Relaxed crystal structures

RbTi2(PO4)3 (R-3c), relaxed in r2SCAN+rVV10:
{"group": "R-3c", "cell": {"a": 8.3, "c": 23.655}, "sites": [["Rb", "6b", 0, 0, 0], ["Ti", "12c", 0, 0, 0.1512], ["P", "18e", 0.2789, 0, 0.25], ["O", "36f", 0.0317, 0.2012, 0.8976], ["O", "36f", 0.0682, 0.2131, 0.1996]]}

Sn4O(PO4)2 (I-4), relaxed in r2SCAN+rVV10:
{"group": "I-4", "cell": {"a": 7.647, "c": 8.234}, "sites": [["Sn", "8g", 0.2119, 0.1408, 0.1468], ["P", "2b", 0, 0, 0.5], ["P", "2c", 0, 0.5, 0.25], ["O", "2a", 0, 0, 0], ["O", "8g", 0.1285, 0.1023, 0.3926], ["O", "8g", 0.0147, 0.3356, 0.1426]]}

Sn4O(PO4)2 (P21), relaxed in r2SCAN+rVV10:
{"group": "P2_1", "cell": {"a": 7.255, "b": 8.671, "c": 7.363, "beta": 92.19}, "sites": [["Sn", "2a", 0.0054, 0, 0.3755], ["Sn", "2a", 0.1196, 0.2852, 0.0388], ["Sn", "2a", 0.3875, 0.2524, 0.4715], ["Sn", "2a", 0.4384, 0.9622, 0.1316], ["P", "2a", 0.2323, 0.6279, 0.2969], ["P", "2a", 0.2598, 0.8752, 0.7412], ["O", "2a", 0.0522, 0.6469, 0.3989], ["O", "2a", 0.0902, 0.7693, 0.7648], ["O", "2a", 0.2205, 0.4859, 0.1728], ["O", "2a", 0.2422, 0.1218, 0.2506], ["O", "2a", 0.2465, 0.9515, 0.5526], ["O", "2a", 0.2561, 0.7743, 0.181], ["O", "2a", 0.2652, 0.996, 0.8956], ["O", "2a", 0.396, 0.6027, 0.4333], ["O", "2a", 0.4395, 0.7806, 0.7566]]}

Sn4O(PO4)2 (I41/a), relaxed in r2SCAN+rVV10:
{"group": "I4_1/a", "origin": 1, "cell": {"a": 8.687, "c": 15.202}, "sites": [["Sn", "16f", 0.1769, 0.1379, 0.0821], ["P", "8e", 0, 0, 0.2578], ["O", "4a", 0, 0, 0], ["O", "16f", 0.1441, 0.017, 0.1997], ["O", "16f", 0.3559, 0.9793, 0.0657]]}

YSn4O(PO4)3 (P63), relaxed in r2SCAN+rVV10:
{"group": "P6_3", "cell": {"a": 9.542, "c": 7.376}, "sites": [["Sn", "6c", 0.2061, -0.0012, 0.21], ["Sn", "2b", "1/3", "2/3", 0.0687], ["Y", "2b", "1/3", "2/3", 0.5419], ["P", "6c", 0.4153, 0.3856, 0.295], ["O", "6c", 0.3672, 0.5177, 0.3115], ["O", "6c", 0.5965, 0.4624, 0.2504], ["O", "6c", 0.3234, 0.2642, 0.1405], ["O", "6c", 0.3767, 0.2941, 0.4773], ["O", "2a", 0, 0, 0.0846]]}

Sn4O(PO4)2 (I-42d), relaxed in r2SCAN+rVV10:
{"group": "I-42d", "cell": {"a": 11.796, "c": 7.554}, "sites": [["Sn", "16e", 0.1087, 0.093, 0.2096], ["P", "8d", 0.8824, 0.25, 0.125], ["O", "4a", 0, 0, 0], ["O", "16e", 0.9582, 0.1882, 0.2603], ["O", "16e", 0.8098, 0.1644, 0.0213]]}

MgTi2O2(PO4)2 (P-1), relaxed in r2SCAN:
{"group": "P-1", "cell": {"a": 5.385, "b": 5.103, "c": 7.15, "alpha": 108.85, "beta": 111.49, "gamma": 90.74}, "sites": [["Mg", "1a", 0, 0, 0], ["Ti", "1d", 0.5, 0, 0], ["Ti", "1f", 0.5, 0, 0.5], ["P", "2i", 0.1221, 0.3688, 0.731], ["O", "2i", 0.6105, 0.9518, 0.7737], ["O", "2i", 0.2224, 0.2383, 0.9118], ["O", "2i", 0.1804, 0.6908, 0.8407], ["O", "2i", 0.2779, 0.2782, 0.588], ["O", "2i", 0.8191, 0.2851, 0.6163]]}
